Relaxed structures: P6/mmm ZrB2(10-11) on F-43m ZnSe(110)

6 cells of ZrB2(10-11) on 4 of ZnSe(110), with [2-1-1-3] along [1-1-1]; the film is strained by +3.0% and +2.8% in the plane and −0.5% along its normal. The learned potential PET-MAD placed the film on the substrate, for up to three pairs of terminations. DFT then relaxed up to 6 Å on each side of the interface, with the rest of the substrate held and the rest of the film rigid, and the same atoms of each slab alone.

The interface (72 B, 40 Se, 40 Zn and 36 Zr atoms), relaxed in r2SCAN+rVV10:
188
Lattice="7.9828 5.6447 0 -7.9828 5.6447 0 0 0 44.8" pbc="T T F"
Se -3.995 4.356 6.732
Se -0.003 4.356 6.732
Se 3.988 4.356 6.732
Se -0.003 10.001 6.732
Zn -2 3.236 7.365
Zn 1.991 3.236 7.365
Zn -2 8.88 7.365
Zn 1.991 8.88 7.365
Zn -3.991 5.633 8.801
Zn 0.001 5.633 8.801
Zn 3.992 5.633 8.801
Zn 0.001 11.277 8.801
Se -5.988 7.052 8.902
Se -1.996 7.052 8.902
Se 1.995 7.052 8.902
Se 5.987 7.052 8.902
Zn -1.994 2.833 10.901
Zn 1.997 2.833 10.901
Se -3.991 4.252 10.857
Se 0 4.252 10.857
Se 3.992 4.252 10.857
Zn -1.994 8.478 10.901
Zn 1.997 8.478 10.901
Se 0 9.897 10.857
Zn 0 0 12.871
Se -1.996 1.411 12.871
Se 1.996 1.411 12.871
Zn -3.991 5.645 12.871
Zn 0 5.645 12.871
Zn 3.991 5.645 12.871
Se -1.996 7.056 12.871
Se 1.996 7.056 12.871
Zn -1.996 2.822 14.866
Zn 1.996 2.822 14.866
Se -3.991 4.234 14.866
Se 0 4.234 14.866
Se 3.991 4.233 14.866
Zn -1.996 8.467 14.866
Zn 1.996 8.467 14.866
Se 0 9.878 14.866
Zn 0 0 16.862
Se -1.996 1.411 16.862
Se 1.996 1.411 16.862
Zn -3.991 5.645 16.862
Zn 0 5.645 16.862
Zn 3.991 5.645 16.862
Se -1.996 7.056 16.862
Se 1.996 7.056 16.862
Zn -1.996 2.822 18.858
Zn 1.996 2.822 18.858
Se -3.991 4.234 18.858
Se 0 4.234 18.858
Se 3.991 4.233 18.858
Zn -1.996 8.467 18.858
Zn 1.996 8.467 18.858
Se 0 9.878 18.858
Se 5.973 6.964 20.721
Zn 0.058 0.064 20.785
Zn 3.898 5.662 20.818
Se -2.011 7.028 20.838
Se 2.03 1.453 20.919
Zn -4.013 5.616 20.874
Zn 0.011 5.64 20.905
Se 1.964 7.104 20.896
Zn -1.902 2.775 22.605
Zn -2.02 8.652 22.631
Se 0.062 9.905 22.717
Se -3.889 4.157 22.826
Se 3.855 4.323 22.829
Zn 2.019 8.48 22.939
Se 0.043 4.194 22.952
Zn 2.034 2.679 23.073
Se -1.92 1.413 24.555
Zn -3.089 5.396 24.816
Se -2.357 7.735 24.792
Zn 4.049 5.645 24.889
Zn -0.741 10.497 24.887
Se -5.648 6.419 25.039
Se 1.375 7.135 25.02
Zn -0.394 4.496 25.326
B -2.267 5.176 26.812
B -4.91 7.171 26.831
B 1.832 8.099 26.798
B 0.439 3.324 26.86
B 4.394 6.111 26.94
B -0.86 9.981 26.86
Zr -0.765 7.312 27.022
Zr 0.527 0.732 27.107
Zr -2.09 2.562 27.095
Zr 4.584 3.527 27.074
Zr -4.762 4.485 27.145
Zr 1.932 5.4 27.133
B 2.09 2.89 27.432
B 0.769 9.434 27.448
B -0.593 4.724 27.494
B 6.04 5.661 27.53
B -3.277 6.59 27.478
B 3.437 7.566 27.45
B -1.266 0.983 28.915
B -3.906 2.847 28.898
B 2.751 3.782 28.9
B -6.564 4.725 28.886
B 0.071 5.695 28.882
B -2.582 7.554 28.863
Zr 1.581 7.79 29.249
Zr 0.25 3.111 29.266
Zr -2.418 4.968 29.259
Zr 4.237 5.904 29.308
Zr -5.079 6.847 29.26
Zr -1.078 9.673 29.251
B 0.415 0.515 29.591
B -2.243 2.389 29.615
B 4.413 3.321 29.586
B -4.902 4.269 29.605
B 1.756 5.216 29.599
B -0.911 7.099 29.574
B -0.253 8.03 31.049
B 1.078 1.437 31.058
B -1.586 3.322 31.062
B 5.077 4.258 31.055
B -4.241 5.206 31.054
B 2.401 6.144 31.062
Zr 2.579 3.559 31.418
Zr -0.084 5.447 31.413
Zr 6.575 6.386 31.427
Zr -2.741 7.326 31.406
Zr 3.904 8.268 31.426
Zr 1.245 10.143 31.413
B 0.082 2.852 31.776
B -2.579 4.733 31.776
B 4.073 5.674 31.776
B -5.24 6.615 31.776
B 1.413 7.556 31.776
B -1.248 9.437 31.776
B 0.743 3.787 33.209
B -1.918 5.669 33.209
B 4.734 6.609 33.209
B -4.579 7.55 33.209
B 2.074 8.491 33.209
B -0.587 10.373 33.209
Zr 0.902 1.192 33.568
Zr -1.759 3.073 33.568
Zr 4.894 4.014 33.568
Zr -4.42 4.955 33.568
Zr 2.233 5.896 33.568
Zr -0.428 7.777 33.568
B 2.405 3.316 33.921
B -0.256 5.197 33.921
B 6.397 6.138 33.921
B -2.917 7.079 33.921
B 3.736 8.019 33.921
B 1.075 9.901 33.921
B -0.929 1.423 35.378
B -3.59 3.304 35.378
B 3.062 4.245 35.378
B -6.251 5.186 35.378
B 0.401 6.127 35.378
B -2.26 8.008 35.378
Zr 0.571 3.545 35.688
Zr -2.09 5.427 35.688
Zr 4.562 6.368 35.688
Zr -4.751 7.309 35.688
Zr 1.902 8.249 35.688
Zr -0.759 10.131 35.688
B 0.738 0.958 36.088
B -1.923 2.839 36.088
B 4.73 3.78 36.088
B -4.584 4.721 36.088
B 2.069 5.662 36.088
B -0.592 7.543 36.088
B 1.42 1.921 37.633
B -1.24 3.803 37.633
B 5.412 4.744 37.633
B -3.901 5.684 37.633
B 2.751 6.625 37.633
B 0.09 8.507 37.633
Zr -1.084 1.205 37.844
Zr -3.745 3.086 37.844
Zr 2.907 4.027 37.844
Zr -6.406 4.968 37.844
Zr 0.246 5.909 37.844
Zr -2.415 7.79 37.844
B 0.452 3.371 38.093
B -2.209 5.253 38.093
B 4.443 6.194 38.093
B -4.87 7.135 38.093
B 1.782 8.075 38.093
B -0.879 9.957 38.093

The strained slab of P6/mmm ZrB2(10-11) alone (72 B and 36 Zr atoms), relaxed in r2SCAN+rVV10:
108
Lattice="7.9828 5.6447 0 -7.9828 5.6447 0 0 0 25.6" pbc="T T F"
B 0.344 3.229 7.204
B -2.317 5.111 7.204
B 4.335 6.051 7.204
B -4.978 6.992 7.204
B 1.674 7.933 7.204
B -0.987 9.814 7.204
Zr 0.572 0.73 7.419
Zr -2.089 2.611 7.419
Zr 4.564 3.552 7.419
Zr -4.75 4.493 7.419
Zr 1.903 5.434 7.419
Zr -0.758 7.315 7.419
B 2.041 2.813 7.696
B -0.619 4.695 7.696
B 6.034 5.635 7.696
B -3.28 6.576 7.696
B 3.372 7.517 7.696
B 0.711 9.399 7.696
B -1.251 0.976 9.177
B -3.912 2.857 9.177
B 2.74 3.798 9.177
B -6.573 4.739 9.177
B 0.079 5.679 9.177
B -2.582 7.561 9.177
Zr 0.244 3.09 9.606
Zr -2.417 4.971 9.606
Zr 4.236 5.912 9.606
Zr -5.078 6.853 9.606
Zr 1.575 7.794 9.606
Zr -1.086 9.675 9.606
B 0.417 0.513 9.901
B -2.243 2.395 9.901
B 4.409 3.336 9.901
B -4.904 4.277 9.901
B 1.748 5.217 9.901
B -0.913 7.099 9.901
B 1.073 1.439 11.372
B -1.588 3.32 11.373
B 5.064 4.261 11.373
B -4.249 5.202 11.372
B 2.403 6.143 11.372
B -0.258 8.024 11.372
Zr 2.579 3.57 11.723
Zr -0.082 5.451 11.723
Zr 6.57 6.392 11.723
Zr -2.743 7.333 11.723
Zr 3.909 8.274 11.723
Zr 1.249 10.155 11.723
B 0.079 2.855 12.087
B -2.582 4.736 12.087
B 4.07 5.677 12.087
B -5.243 6.618 12.087
B 1.409 7.559 12.087
B -1.252 9.44 12.087
B 0.74 3.79 13.52
B -1.921 5.672 13.52
B 4.731 6.612 13.52
B -4.582 7.553 13.52
B 2.07 8.494 13.52
B -0.591 10.376 13.52
Zr 0.899 1.195 13.878
Zr -1.762 3.076 13.878
Zr 4.89 4.017 13.878
Zr -4.423 4.958 13.878
Zr 2.229 5.899 13.878
Zr -0.432 7.78 13.878
B 2.402 3.319 14.231
B -0.259 5.2 14.231
B 6.393 6.141 14.231
B -2.92 7.082 14.231
B 3.732 8.023 14.231
B 1.071 9.904 14.231
B -0.933 1.426 15.688
B -3.594 3.307 15.688
B 3.058 4.248 15.688
B -6.255 5.189 15.688
B 0.398 6.13 15.688
B -2.263 8.011 15.688
Zr 0.568 3.549 15.999
Zr -2.093 5.43 15.999
Zr 4.559 6.371 15.999
Zr -4.754 7.312 15.999
Zr 1.898 8.252 15.999
Zr -0.763 10.134 15.999
B 0.735 0.961 16.399
B -1.926 2.842 16.399
B 4.726 3.783 16.399
B -4.587 4.724 16.399
B 2.065 5.665 16.399
B -0.596 7.546 16.399
B 1.417 1.924 17.943
B -1.244 3.806 17.943
B 5.408 4.747 17.943
B -3.905 5.688 17.943
B 2.748 6.628 17.943
B 0.087 8.51 17.943
Zr -1.088 1.208 18.154
Zr -3.749 3.089 18.154
Zr 2.903 4.03 18.154
Zr -6.41 4.971 18.154
Zr 0.243 5.912 18.154
Zr -2.418 7.793 18.154
B 0.448 3.375 18.404
B -2.213 5.256 18.404
B 4.44 6.197 18.404
B -4.873 7.138 18.404
B 1.779 8.078 18.404
B -0.882 9.96 18.404
